Relaxed structures: amorphous SiO2/HfO2 with an oxide layer of 75% Cs and 25% Al

Each slab has the added oxide between SiO2 below and HfO2 above. Learned potentials melted, quenched and relaxed it. DFT then relaxed only its middle, for up to 12 steps.

A slab (Al2Cs6Hf24O102Si24), relaxed in r2SCAN:
158
Lattice="10.5 0 0 0 10.5 0 0 0 30" pbc="T T F"
O 7.506 3.908 5.146
O 5.923 6.235 5.336
O 10.264 2.8 5.424
Si 8.931 3.667 5.933
Si 6.281 4.722 5.908
O 4.933 3.802 5.98
O 3.517 6.931 5.965
O 5.306 8.948 5.978
O 1.143 0.468 6.054
O 2.437 2.69 6.061
O 9.44 5.187 6.243
Si 5.055 7.336 6.202
O 4.754 1.205 6.272
Si 0.943 2.064 6.339
O 1.452 8.335 6.46
Si 3.985 2.627 6.609
O 1.377 5.684 6.785
Si 4.836 10.209 6.937
Si 2.263 7.018 6.968
Si 1.723 9.815 7.039
O 8.547 2.899 7.316
O 6.855 5.044 7.397
O 3.308 9.922 7.364
Si 10.419 5.594 7.464
O 5.298 7.05 7.789
O 0.447 2.175 7.909
O 3.798 2.827 8.213
O 10.167 6.987 8.24
O 5.816 10.239 8.243
Si 6.586 6.3 8.381
O 7.691 7.498 8.446
Si 9.658 3 8.494
O 2.628 7.058 8.549
O 1.031 9.946 8.461
O 10.247 4.505 8.646
Si 9.051 7.555 9.315
Si 5.4 0.134 9.758
Si 3.698 2.612 9.773
O 9.544 9.01 9.782
O 4.101 1.084 9.942
O 9.336 2.361 9.947
O 6.397 5.763 9.89
Si 0.632 9.393 9.925
Si 2.446 6.897 10.131
O 4.907 9.273 10.391
O 6.567 0.949 10.504
O 1.997 5.381 10.498
O 1.309 7.995 10.484
O 2.23 2.704 10.58
O 4.252 3.889 10.609
O 8.641 6.763 10.713
O 3.772 7.098 11.034
O 0.965 10.489 10.995
Si 7.103 6.406 11.207
Si 2.792 4.226 11.366
Si 9.44 2.29 11.595
Si 4.769 8.245 11.602
Al 1.776 1.318 11.721
O 6.283 7.678 11.769
Si 6.756 1.313 12.088
O 8.896 3.748 12.068
O 8.392 1.169 12.221
O 0.341 2.097 12.327
O 6.468 2.865 12.503
O 7.066 5.449 12.483
O 3.106 0.838 12.685
O 2.6 4.277 12.889
O 4.176 8.898 12.935
O 5.787 0.398 12.968
Si 7.557 3.988 12.955
Cs 0.186 5.968 13.058
Si 4.226 10.481 13.518
O 7.839 4.047 14.509
Cs 10.316 10.379 14.485
O 4.076 0.068 15.062
O 10.214 4.834 15.585
Cs 2.243 2.796 15.716
Si 8.905 3.984 15.848
O 9.189 2.354 15.955
Cs 6.038 6.587 15.96
Cs 5.914 2.09 16.265
Cs 2.128 6.819 16.254
O 7.897 4.459 17.022
O 4.057 4.764 16.966
O 0.335 0.366 17.266
Al 9.715 1.682 17.478
O 8.618 0.983 18.636
O 9.961 3.065 18.562
O 2.488 8.657 18.675
O 2.301 3.408 18.811
O 5.878 3.438 18.807
O 5.953 5.973 18.786
O 5.882 8.683 18.785
O 9.333 8.858 18.84
O 2.543 0.649 18.94
O 5.808 0.669 18.914
Hf 4.099 4.615 18.881
O 2.24 5.92 18.87
Hf 7.535 4.709 19.032
O 9.438 5.785 18.974
Hf 0.822 9.859 18.989
Hf 0.674 4.59 19.336
Hf 7.542 9.849 19.308
Hf 4.164 9.885 19.303
Hf 9.368 2.018 20.395
Hf 2.408 2.073 20.377
Hf 5.877 2.099 20.363
O 7.753 3.215 20.441
Hf 5.869 7.238 20.374
Hf 2.405 7.263 20.365
Hf 9.398 7.311 20.356
O 4.121 3.135 20.536
O 0.679 8.381 20.486
O 0.497 0.612 20.598
O 4.143 5.911 20.73
O 4.129 8.439 20.672
O 7.62 8.399 20.695
O 0.611 3.191 20.8
O 7.588 5.906 20.797
O 4.164 0.639 20.894
O 7.644 0.641 20.892
O 0.651 5.914 20.893
O 2.378 1.79 22.509
O 5.879 1.794 22.509
O 9.379 1.789 22.51
O 2.377 7.037 22.493
O 5.875 7.041 22.492
O 9.381 7.038 22.496
O 2.378 4.508 22.693
O 5.88 4.512 22.695
O 9.382 4.508 22.691
O 2.377 9.762 22.7
O 5.88 9.766 22.703
O 9.377 9.762 22.7
Hf 0.628 0.376 22.991
Hf 4.128 0.376 22.991
Hf 7.63 0.378 22.993
Hf 0.63 5.624 22.974
Hf 4.128 5.624 22.974
Hf 7.632 5.624 22.972
Hf 2.379 3.039 24.091
Hf 5.88 3.042 24.09
Hf 9.381 3.042 24.09
Hf 2.377 8.283 24.082
Hf 5.878 8.284 24.082
Hf 9.378 8.286 24.083
O 4.127 6.987 24.45
O 7.627 6.989 24.446
O 0.632 1.743 24.467
O 4.13 1.742 24.466
O 7.63 1.744 24.468
O 0.629 4.186 24.509
O 4.128 4.185 24.507
O 7.632 4.187 24.505
O 0.631 6.988 24.451
O 0.626 9.43 24.513
O 4.126 9.428 24.511
O 7.629 9.43 24.515

A slab (Al2Cs6Hf24O102Si24), relaxed in r2SCAN:
158
Lattice="10.5 0 0 0 10.5 0 0 0 30" pbc="T T F"
O 0.204 5.249 5.264
O 2.096 7.242 5.397
O 9.776 2.42 5.519
O 10 7.893 5.62
O 7.37 8.236 5.602
O 7.091 1.838 5.665
O 4.869 7.239 5.733
O 8.949 10.359 5.728
Si 0.604 6.722 5.885
Si 10.411 3.842 6.101
Si 8.625 1.405 6.151
Si 3.409 7.758 6.242
Si 8.78 8.806 6.201
O 4.255 3.054 6.269
O 3.461 9.398 6.266
Si 6.324 7.329 6.455
Si 5.748 2.313 6.552
O 7.015 5.874 6.644
O 1.421 3.504 6.684
O 9.135 4.276 7.014
O 5.224 0.851 7.073
Si 2.862 2.906 7.191
Si 3.783 0.12 7.298
O 2.651 1.291 7.26
O 6.499 3.457 7.424
Si 7.624 4.631 7.468
O 0.657 6.54 7.502
O 3.221 7.095 7.72
O 8.755 1.414 7.794
O 8.639 8.682 7.849
O 6.136 8.044 7.919
Si 1.826 6.92 8.543
O 3.176 3.6 8.649
Si 7.291 8.768 8.809
O 3.758 9.966 8.759
O 7.843 4.937 9.032
O 7.026 10.352 9.056
Si 8.307 0.948 9.296
O 1.616 8.351 9.274
O 1.873 5.721 9.609
O 7.442 2.317 9.784
Si 2.74 9.347 9.879
Si 2.671 4.378 9.977
Si 7.799 3.821 10.224
O 7.528 7.975 10.19
O 9.367 0.417 10.277
O 1.979 0.013 10.734
O 1.746 3.409 10.899
O 3.706 8.547 10.909
O 3.888 4.864 10.96
O 9.121 3.803 11.163
O 6.614 4.348 11.22
Cs 5.406 0.913 11.332
Si 7.87 7.971 11.746
Si 1.512 0.051 12.295
O 9.45 7.816 12.253
O 6.966 6.8 12.389
Si 1.607 3.181 12.497
Si 3.822 5.258 12.534
Si 3.669 8.425 12.55
O 7.772 9.45 12.505
Si 6.79 5.208 12.572
O 1.879 1.591 12.818
Si 9.074 3.415 12.767
O 3.328 6.784 12.836
O 0.005 10.29 12.81
O 2.335 9.322 13.002
Si 9.318 9.252 13.092
O 0.204 3.678 13.155
O 2.765 4.163 13.201
O 8.568 2.052 13.317
O 5.285 5.043 13.255
O 4.936 8.967 13.27
O 8.073 4.643 13.396
O 9.194 8.987 14.697
Cs 0.94 6.383 14.805
Cs 6.711 0.736 14.861
Cs 0.119 1.636 15.709
Cs 5.186 7.818 15.82
Cs 5.044 4.079 16.124
Hf 9.089 8.566 16.651
O 8.005 2.435 16.915
O 3.044 6.295 16.984
O 3.289 9.777 17.027
O 8.478 6.714 17.124
O 0.273 9.38 17.161
O 3.28 2.086 17.253
O 7.615 9.591 17.314
Al 4.103 0.638 17.689
O 5.733 1.066 18.407
Hf 1.874 9.458 18.408
O 0.984 1.006 18.669
Hf 7.556 2.329 18.679
O 1.254 4.296 18.743
O 3.824 4.26 18.705
O 0.961 7.476 18.663
O 6.211 7.786 18.735
O 6.716 4.379 18.778
Hf 2.586 6.078 18.771
Hf 7.618 6.28 18.87
Hf 2.519 2.646 19.004
Al 7.388 9.447 19.093
O 3.388 0.43 19.371
O 3.307 8.169 19.355
O 8.369 0.453 19.513
O 8.611 8.212 19.518
O 9.264 2.82 19.729
O 9.217 5.796 19.974
Hf 10.245 0.955 20.179
Hf 5.149 4.332 20.218
Hf 0.001 4.298 20.295
Hf 10.364 7.614 20.273
Hf 4.976 7.707 20.302
Hf 5.037 0.993 20.384
O 3.955 5.987 20.423
O 0.711 9.547 20.528
O 3.874 2.65 20.561
O 6.147 9.624 20.595
O 6.399 2.516 20.731
O 1.107 2.53 20.795
O 1.137 6.027 20.835
O 6.436 6.105 20.765
O 5.175 0.806 22.417
O 10.427 0.807 22.416
O 5.175 4.307 22.418
O 10.426 4.306 22.413
O 5.176 7.805 22.414
O 10.425 7.812 22.415
O 2.455 0.811 22.61
O 7.705 0.804 22.615
O 2.454 4.31 22.612
O 7.702 4.303 22.612
O 2.453 7.812 22.607
O 7.703 7.808 22.613
Hf 1.34 2.56 22.898
Hf 6.589 2.553 22.901
Hf 1.34 6.061 22.895
Hf 6.59 6.055 22.9
Hf 1.337 9.561 22.896
Hf 6.589 9.556 22.901
Hf 3.923 0.807 24.001
Hf 9.177 0.805 24.003
Hf 3.926 4.308 24.003
Hf 9.177 4.305 23.999
Hf 3.923 7.809 23.998
Hf 9.176 7.808 24.001
O 2.778 2.56 24.427
O 5.22 2.556 24.375
O 8.03 2.557 24.428
O 10.471 2.559 24.371
O 2.78 6.061 24.422
O 5.222 6.06 24.374
O 8.032 6.055 24.424
O 10.472 6.06 24.368
O 2.773 9.56 24.426
O 5.214 9.556 24.369
O 8.025 9.557 24.434
O 10.467 9.561 24.371

A slab (Al2Cs6Hf24O102Si24), relaxed in r2SCAN:
158
Lattice="10.5 0 0 0 10.5 0 0 0 30" pbc="T T F"
O 5.003 0.852 5.248
O 7.592 0.254 5.258
O 8.409 8.034 5.263
O 2.281 0.068 5.534
O 10.147 10.115 5.484
O 7.334 5.437 5.635
O 4.732 4.597 5.698
O 6.743 2.852 5.803
Si 8.635 9.6 5.785
Si 6.46 1.243 5.918
Si 3.574 0.929 6.046
O 3.147 2.494 6.001
O 2.041 4.934 5.971
O 9.927 5.965 6.068
Si 8.407 6.592 6.093
Si 6.264 4.363 6.253
Si 3.355 4.049 6.386
Si 0.918 10.482 6.432
Si 0.693 5.272 6.839
O 0.814 1.424 7.155
O 8.428 9.501 7.394
O 3.861 0.274 7.522
O 6.341 0.931 7.51
O 0.218 3.897 7.504
O 7.872 6.981 7.585
O 0.94 9.397 7.636
O 5.873 8.886 7.701
O 6.105 4.55 7.885
O 3.555 4.084 8.012
O 1.153 6.205 8.067
Si 7.405 8.448 8.09
Si 0.314 2.493 8.245
Si 5.293 10.36 8.163
O 9.287 2.164 8.638
Si 4.897 4.13 8.925
Si 0.802 9.436 9.227
O 1.23 2.511 9.629
Si 0.61 6.483 9.591
O 0.161 8.029 9.694
O 7.498 8.351 9.683
O 5.33 10.445 9.733
O 10.137 10.435 9.683
O 2.283 9.799 9.831
Si 9.079 1.151 9.927
O 5.435 2.972 9.898
O 4.562 5.38 9.925
O 9.876 5.54 10.121
O 7.605 0.701 10.269
O 1.862 6.436 10.611
O 7.638 4.196 10.895
Si 6.113 0.32 11.136
O 9.815 1.824 11.234
Si 0.918 2.159 11.219
Si 7.081 7.952 11.17
Si 6.301 3.299 11.266
Si 8.782 5.33 11.336
Si 2.89 10.164 11.323
O 5.715 7.125 11.415
Si 4.833 5.769 11.456
O 8.19 6.853 11.694
O 4.385 0.062 11.838
O 1.853 0.895 11.752
O 6.795 9.414 11.909
O 6.266 1.823 11.967
Si 2.243 7.094 12.041
O 2.579 8.716 12.072
O 5.454 4.415 12.166
O 1.106 3.349 12.304
O 3.603 6.238 12.397
O 9.406 4.762 12.689
O 1.158 6.923 13.165
Cs 9.992 9.899 13.308
Si 10.421 3.705 13.48
O 9.761 2.4 14.05
Cs 4.705 8.55 14.224
O 0.595 4.615 14.641
Cs 3.531 3.35 14.659
Al 1.14 6.264 14.784
O 2.768 6.091 15.492
O 0.058 7.469 15.577
Cs 8.267 1.714 16.26
Cs 7.9 5.576 16.347
O 2.651 8.621 16.583
Hf 0.764 8.497 17.063
O 5.806 3.377 17.163
Hf 3.366 6.805 17.233
O 5.394 6.946 17.316
O 0.124 10.393 17.258
Cs 5.324 10.309 17.868
O 1.367 6.702 17.952
O 3.7 1.937 18.819
O 3.823 5.253 18.813
Hf 5.093 3.411 18.885
O 9.294 2.011 18.991
O 3.792 8.054 18.953
O 10.073 8.399 19.002
O 9.384 4.809 19.078
Hf 10.381 0.173 19.195
O 8.08 10.302 19.189
O 7.671 6.837 19.283
Hf 5.565 6.901 19.36
Hf 0.175 6.458 19.527
Al 10.342 3.312 19.74
O 1.732 10.016 19.842
O 6.385 2.209 19.911
O 0.95 1.901 20.019
O 1.126 4.556 19.996
O 6.157 4.957 20.002
O 6.222 8.592 20.274
Hf 8.156 8.602 20.352
Hf 2.844 1.454 20.499
Hf 8.024 1.478 20.51
Hf 2.892 5.19 20.649
Hf 8.033 5.16 20.561
Hf 2.94 8.622 20.616
O 1.655 6.971 20.735
O 3.738 3.351 21.042
O 9.091 3.331 21.112
O 4.213 6.779 21.116
O 9.276 6.768 21.128
O 3.973 10.343 21.11
O 9.385 10.329 21.149
O 2.815 1.577 22.744
O 2.813 5.081 22.749
O 2.811 8.572 22.744
O 8.064 1.58 22.755
O 8.06 5.083 22.761
O 8.058 8.576 22.757
O 0.091 1.578 22.95
O 5.344 1.576 22.945
O 0.089 5.078 22.949
O 5.343 5.076 22.942
O 0.087 8.573 22.953
O 5.34 8.574 22.951
Hf 4.229 3.325 23.227
Hf 9.477 3.326 23.242
Hf 4.226 6.824 23.23
Hf 9.473 6.826 23.244
Hf 4.231 10.325 23.228
Hf 9.479 10.326 23.239
Hf 1.569 1.574 24.333
Hf 6.814 1.575 24.339
Hf 1.564 5.075 24.335
Hf 6.808 5.075 24.342
Hf 1.567 8.572 24.334
Hf 6.812 8.574 24.342
O 2.862 3.321 24.701
O 8.108 3.323 24.716
O 2.862 6.827 24.708
O 8.109 6.83 24.722
O 2.862 10.322 24.698
O 8.109 10.327 24.71
O 0.421 3.328 24.764
O 5.665 3.328 24.759
O 0.42 6.823 24.766
O 5.665 6.822 24.762
O 0.422 10.326 24.762
O 5.667 10.327 24.762

A slab (Al2Cs6Hf24O102Si24), relaxed in r2SCAN:
158
Lattice="10.5 0 0 0 10.5 0 0 0 30" pbc="T T F"
O 1.678 7.81 5.124
O 2.26 10.498 5.357
O 1.025 2.388 5.567
O 1.518 5.007 5.622
O 9.948 6.637 5.589
O 4.038 8.484 5.776
O 7.526 5.428 5.895
Si 1.042 6.544 5.906
Si 2.509 8.99 5.882
Si 2.102 1.363 6.232
O 3.497 2.172 6.222
O 5.747 3.474 6.297
Si 0.705 3.779 6.342
O 9.637 4.157 6.315
O 5.216 6.1 6.257
O 5.687 0.768 6.382
Si 9.001 5.64 6.444
Si 6.244 4.941 6.743
Si 4.978 2.168 6.837
Si 4.938 7.596 6.785
O 6.199 8.6 7.057
O 2.074 9.091 7.435
O 1.365 6.654 7.505
Si 6.011 10.142 7.523
O 1.629 1.094 7.781
O 0.963 3.523 7.944
O 8.922 6.267 7.936
O 7.383 0.137 8.191
O 9.574 1.588 8.24
O 4.189 7.248 8.153
O 6.573 4.87 8.35
Si 1.471 7.997 8.43
O 4.911 2.234 8.48
O 4.709 10.22 8.549
Si 0.591 2.062 8.584
O 10.448 8.305 8.857
Si 8.236 1.189 9.059
Si 9.48 7.04 9.238
O 7.493 2.578 9.254
Si 4.659 1.031 9.537
Si 6.982 4.024 9.676
Si 3.837 7.152 9.723
O 2.333 7.821 9.776
O 3.729 5.581 10.088
O 10.342 5.935 10.107
O 0.668 2.09 10.196
O 8.323 7.624 10.23
O 8.631 0.425 10.411
O 3.379 1.441 10.463
O 5.834 0.768 10.613
O 5.691 3.848 10.603
O 8.146 4.67 10.601
O 4.734 7.917 10.794
Si 4.595 4.848 11.252
Si 9.522 5.166 11.29
Si 0.405 2.353 11.771
Si 3.372 2.199 11.934
O 10.33 3.89 11.935
Si 8.307 7.72 11.876
Si 8.679 0.248 12
O 3.571 3.797 11.97
Si 5.726 0.433 12.21
O 5.291 5.888 12.207
O 9.042 9.164 12.296
O 9.192 6.387 12.357
Si 5.184 7.681 12.432
Cs 1.837 9.045 12.427
O 9.89 1.258 12.455
O 1.839 2.026 12.497
O 6.881 7.704 12.551
O 5.219 9.504 12.611
O 7.284 0.693 12.716
O 4.582 1.502 12.786
O 4.112 7.561 13.61
Cs 4.459 4.798 14.993
Cs 3.998 9.869 15.506
O 3.95 2.325 16.218
Cs 7.194 7.478 16.83
Cs 7.075 2.375 17.049
Cs 1.119 5.585 17.059
O 8.819 5.429 17.748
O 5.376 5.507 17.733
Hf 3.255 1.865 17.888
O 1.474 2.832 17.927
O 1.73 0.313 17.956
O 4.724 0.359 18.162
O 9.362 0.64 18.161
Al 0.33 1.61 18.448
O 4.103 3.14 19.346
O 9.845 3.065 19.41
Hf 5.147 4.949 19.485
Hf 8.886 4.89 19.528
O 0.018 8.75 19.616
O 3.502 8.663 19.606
O 7.047 9.05 19.638
O 7.013 1.061 19.668
O 7 3.965 19.707
Hf 1.826 9.839 19.736
Hf 5.289 10.361 19.942
Hf 8.747 10.383 19.882
O 0.28 5.715 19.957
O 3.251 5.715 19.956
O 0.453 0.88 20.22
O 3.181 0.775 20.333
Al 1.766 5.182 20.673
O 5.499 6.568 20.781
O 8.547 6.568 20.779
Hf 3.734 2.457 21.246
Hf 7.019 2.508 21.172
Hf 3.586 7.483 21.197
Hf 10.46 7.529 21.19
Hf 7.032 7.804 21.229
Hf 10.289 2.463 21.274
O 8.707 1.233 21.45
O 5.355 1.274 21.468
O 1.767 3.583 21.495
O 5.248 3.804 21.694
O 8.77 3.802 21.712
O 1.747 9.011 21.655
O 5.219 8.972 21.667
O 8.819 8.985 21.673
O 1.766 6.532 21.784
O 0.016 2.611 23.344
O 3.513 2.609 23.34
O 7.016 2.609 23.342
O 0.015 7.865 23.328
O 3.515 7.859 23.329
O 7.012 7.862 23.33
O 0.015 5.136 23.524
O 3.515 5.133 23.535
O 7.016 5.134 23.533
O 0.014 10.39 23.525
O 3.514 10.386 23.524
O 7.014 10.386 23.527
Hf 1.764 4.019 23.824
Hf 5.265 4.019 23.825
Hf 8.765 4.018 23.826
Hf 1.764 9.271 23.811
Hf 5.263 9.27 23.81
Hf 8.765 9.272 23.81
Hf 0.015 1.352 24.924
Hf 3.515 1.351 24.92
Hf 7.015 1.351 24.922
Hf 0.015 6.606 24.911
Hf 3.515 6.608 24.916
Hf 7.016 6.608 24.916
O 1.764 0.202 25.342
O 5.263 0.203 25.34
O 8.764 0.203 25.344
O 1.766 2.645 25.296
O 5.263 2.645 25.295
O 8.764 2.644 25.298
O 1.76 5.457 25.346
O 5.265 5.458 25.349
O 8.768 5.459 25.346
O 1.763 7.897 25.282
O 5.263 7.899 25.283
O 8.761 7.898 25.279

A slab (Al2Cs6Hf24O102Si24), relaxed in r2SCAN:
158
Lattice="10.5 0 0 0 10.5 0 0 0 30" pbc="T T F"
O 0.426 2.668 5.136
O 5.72 2.302 5.201
O 3.056 2.138 5.259
O 8.345 2.953 5.289
O 6.562 4.777 5.767
Si 6.883 3.196 5.897
Si 4.426 1.811 6.05
Si 9.728 3.36 5.997
Si 1.737 2.535 6.092
O 10.031 4.957 6.122
O 4.343 6.039 6.091
O 3.531 8.483 6.17
O 1.696 6.511 6.27
O 4.562 0.267 6.426
Si 3.181 6.99 6.671
Si 5.746 5.693 6.816
O 1.871 3.975 6.861
Si 0.891 5.282 6.962
O 1.403 1.349 7.168
O 6.633 6.939 7.304
Si 4.098 9.515 7.293
O 4.299 2.592 7.473
O 6.863 2.815 7.491
O 9.836 2.84 7.551
O 9.449 0.381 8.026
Si 0.095 1.511 8.124
O 5.412 4.876 8.177
O 5.341 8.984 8.182
Si 5.512 3.273 8.291
O 3.284 7.019 8.306
O 7.892 8.933 8.354
O 2.936 9.624 8.444
O 0.522 5.616 8.5
Si 6.588 8.017 8.508
Si 8.445 10.25 9.135
O 0.867 8.044 9.157
Si 2.515 8.192 9.17
O 8.833 6.524 9.546
Si 10.48 6.703 9.53
O 7.408 0.888 9.631
O 0.745 1.673 9.614
O 5.543 2.709 9.777
O 6.508 7.527 10.04
O 9.192 9.801 10.505
Si 6.232 1.472 10.598
O 3.065 7.827 10.637
O 5.194 0.221 10.729
Si 7.636 6.566 10.684
Si 1.474 1.418 11.041
O 6.785 5.248 11.107
O 0.296 6.436 11.101
O 2.66 0.327 11.169
O 4.03 4.47 11.646
O 2.031 2.781 11.695
Si 4.101 0.079 11.918
O 0.276 0.877 11.992
O 6.58 2.064 12.035
O 8.398 7.121 12.032
Si 9.668 10.157 12.032
Si 5.471 5.118 12.146
Si 3.665 7.615 12.113
Si 10.017 7.25 12.282
O 4.983 6.687 12.367
O 10.496 8.774 12.411
O 4.125 9.081 12.561
Si 2.957 3.729 12.652
Cs 8.855 3.564 12.973
O 2.481 7.171 13.117
O 8.705 0.046 13.199
O 4.513 0.924 13.186
O 1.795 4.67 13.331
O 6.009 4.283 13.389
Al 5.518 2.435 13.525
O 10.424 6.459 13.624
O 3.765 3.115 13.877
Si 1.513 6.145 13.897
Cs 6.543 9.372 14.259
Cs 0.501 1.048 14.898
O 6.426 1.902 14.968
O 1.673 6.351 15.465
Al 7.272 2.122 16.435
O 8.044 3.688 16.478
Cs 3.77 2.938 16.784
O 0.661 3.89 16.838
Cs 2.978 9.305 17.112
Hf 1.114 5.762 17.27
O 9.054 1.473 17.38
Cs 6.436 6.138 17.567
O 6.3 1.566 17.761
Hf 9.474 3.445 17.781
O 9.846 6.406 17.83
O 2.843 6.547 17.857
O 0.72 10.001 19.065
O 8.347 4.418 19.211
O 7.998 9.862 19.201
Hf 9.633 0.69 19.258
O 4.331 4.478 19.251
O 4.662 10.163 19.277
O 1.051 5.182 19.427
Hf 6.372 0.695 19.505
O 0.052 2.528 19.463
Hf 3.316 6.17 19.726
Hf 9.502 6.122 19.806
O 4.895 7.311 20.006
O 7.77 7.057 20.05
O 8.163 1.745 20.223
O 2.462 7.867 20.477
O 5.862 2.238 20.689
O 2.645 2.493 20.693
Hf 1.113 3.676 20.827
O 10.064 7.737 20.849
Hf 4.333 9.009 20.842
Hf 4.355 3.479 20.942
Hf 7.705 3.547 20.949
Hf 8.137 8.758 20.907
Hf 1.05 9.191 20.868
O 6.297 9.811 21.329
O 9.711 10.252 21.309
O 6.171 4.709 21.442
O 9.645 4.676 21.383
O 2.758 4.989 21.418
O 2.717 10.191 21.462
O 0.963 3.66 23.048
O 4.465 3.66 23.045
O 7.973 3.657 23.049
O 0.963 8.911 23.038
O 4.464 8.912 23.038
O 7.968 8.907 23.04
O 0.963 0.938 23.232
O 4.467 0.938 23.234
O 7.966 0.935 23.229
O 0.961 6.185 23.24
O 4.462 6.184 23.241
O 7.965 6.184 23.241
Hf 2.711 5.07 23.531
Hf 6.213 5.072 23.532
Hf 9.713 5.067 23.535
Hf 2.713 10.323 23.518
Hf 6.215 10.321 23.522
Hf 9.714 10.317 23.518
Hf 0.963 2.403 24.628
Hf 4.466 2.406 24.627
Hf 7.966 2.4 24.627
Hf 0.962 7.659 24.624
Hf 4.461 7.66 24.624
Hf 7.964 7.657 24.627
O 2.714 1.256 25.047
O 9.712 1.251 25.048
O 2.715 3.697 25.002
O 6.213 3.698 25.002
O 9.714 3.695 25.01
O 9.714 8.949 24.996
O 2.71 8.951 24.99
O 6.21 8.952 24.996
O 6.218 1.256 25.05
O 2.711 6.51 25.055
O 6.213 6.512 25.054
O 9.711 6.508 25.057

A slab (Al2Cs6Hf24O102Si24), relaxed in r2SCAN:
158
Lattice="10.5 0 0 0 10.5 0 0 0 30" pbc="T T F"
O 8.34 2.939 5.172
O 9.342 5.638 5.411
O 2.795 9.296 5.602
O 0.24 7.899 5.735
O 4.373 0.968 5.76
O 0.444 3.66 5.77
Si 9.357 4.074 5.858
O 2.63 5.498 5.876
O 7.881 7.636 6.132
O 5.598 9.187 6.182
O 5.832 3.13 6.3
Si 9.432 7.019 6.279
Si 4.148 9.952 6.307
O 2.979 3.093 6.377
Si 1.805 4.212 6.502
O 5.072 6.774 6.469
Si 1.552 8.604 6.475
Si 4.413 2.364 6.608
Si 7.42 2.819 6.58
Si 6.339 7.835 6.746
Si 3.541 6.37 6.924
O 8.438 3.956 7.256
O 2.469 7.542 7.339
O 0.802 9.751 7.338
O 7.462 1.465 7.513
O 9.897 6.681 7.819
O 3.784 10.035 7.9
O 1.189 4.68 7.958
O 4.423 2.023 8.196
O 3.766 5.393 8.199
O 6.7 7.83 8.324
Si 0.62 0.262 8.578
O 9.77 1.144 8.564
O 1.883 1.278 8.578
Si 3.447 0.871 8.761
Si 0.252 5.694 8.819
Si 8.202 1.289 8.968
O 7.847 2.729 9.675
Si 3.968 6.083 9.716
O 0.922 6.826 9.693
O 1.028 9.603 9.747
O 9.973 4.738 9.845
Si 6.812 7.307 9.885
O 3.247 7.554 9.936
O 5.547 6.287 10.008
O 7.81 0.217 10.127
Si 1.692 8.121 10.237
O 8.205 6.522 10.255
O 3.46 0.677 10.356
O 3.519 4.886 10.743
Si 9.19 5.497 11.049
O 6.779 8.41 11.039
Si 7.399 3.2 11.152
O 5.86 3.652 11.199
O 5.628 0.821 11.513
Si 7.179 0.486 11.659
Si 4.089 1.058 11.782
Si 4.438 4.092 11.823
O 8.247 4.401 11.776
O 1.416 8.182 11.787
O 7.796 1.95 12.122
O 3.77 2.623 12.216
O 10.204 5.93 12.204
Cs 0.377 0.864 12.694
Al 7.446 8.32 12.692
O 3.491 0.034 12.893
O 7.44 10.061 12.91
O 3.87 7.796 12.969
O 4.639 5.138 13.071
O 9.069 8.147 13.349
Hf 0.342 7.459 13.359
O 6.413 7.143 13.49
Si 4.891 6.678 13.611
Si 3.173 9.115 13.666
O 1.625 9.011 14.047
Cs 9.301 3.897 14.661
O 3.925 9.217 15.137
O 0.628 6.623 15.186
O 4.481 6.651 15.208
O 0.989 2.265 15.602
Si 4.179 7.952 16.151
Cs 6.004 0.756 16.311
Cs 1.024 10.088 16.523
O 2.612 4.654 16.856
Hf 1.337 6.08 16.947
Cs 5.589 4.605 17.089
Hf 1.64 2.941 17.21
O 10.41 4.612 17.206
O 2.933 7.603 17.183
O 5.319 8.382 17.175
O 8.722 0.904 17.422
Cs 8.431 8.298 17.454
O 3.076 1.713 17.834
O 0.626 6.39 18.88
O 5.37 2.553 18.997
O 0.466 2.805 19.017
Hf 4.235 8.197 19.028
Hf 9.588 4.729 19.105
O 5.188 6.501 19.149
O 0.088 10.154 19.125
Hf 9.291 1.306 19.152
O 8.036 5.911 19.238
O 4.862 10.157 19.174
Al 4.066 1.34 19.319
O 8.286 3.206 19.419
O 2.448 8.234 20
O 7.37 8.444 20.107
O 7.627 0.896 20.285
O 2.545 1.214 20.365
Hf 6.544 2.796 20.514
O 2.346 4.672 20.516
Hf 6.603 6.552 20.502
Hf 1.41 6.501 20.708
Hf 1.162 9.92 20.666
Hf 6.304 9.957 20.711
Hf 1.498 2.898 20.826
O 10.346 4.778 20.988
O 5.026 8.229 21.036
O 0.029 1.253 21.111
O 5.133 1.266 21.097
O 6.013 4.66 21.06
O 0.172 8.175 21.127
O 3.287 2.964 22.633
O 8.539 2.964 22.624
O 3.289 6.463 22.635
O 8.54 6.463 22.623
O 3.287 9.965 22.634
O 8.538 9.965 22.624
O 0.566 2.961 22.824
O 5.813 2.959 22.829
O 0.567 6.461 22.822
O 5.814 6.458 22.827
O 0.565 9.959 22.825
O 5.813 9.959 22.829
Hf 4.7 1.21 23.121
Hf 9.952 1.21 23.109
Hf 4.7 4.709 23.12
Hf 9.952 4.71 23.108
Hf 4.702 8.209 23.119
Hf 9.953 8.209 23.108
Hf 2.035 2.959 24.216
Hf 7.289 2.958 24.211
Hf 2.035 6.459 24.216
Hf 7.289 6.458 24.21
Hf 2.035 9.958 24.217
Hf 7.289 9.958 24.211
O 0.889 1.209 24.637
O 3.33 1.213 24.593
O 6.143 1.208 24.642
O 8.582 1.212 24.581
O 0.888 4.711 24.638
O 3.329 4.71 24.592
O 6.142 4.709 24.642
O 8.582 4.711 24.579
O 0.888 8.208 24.639
O 3.33 8.212 24.59
O 6.142 8.208 24.642
O 8.581 8.211 24.578
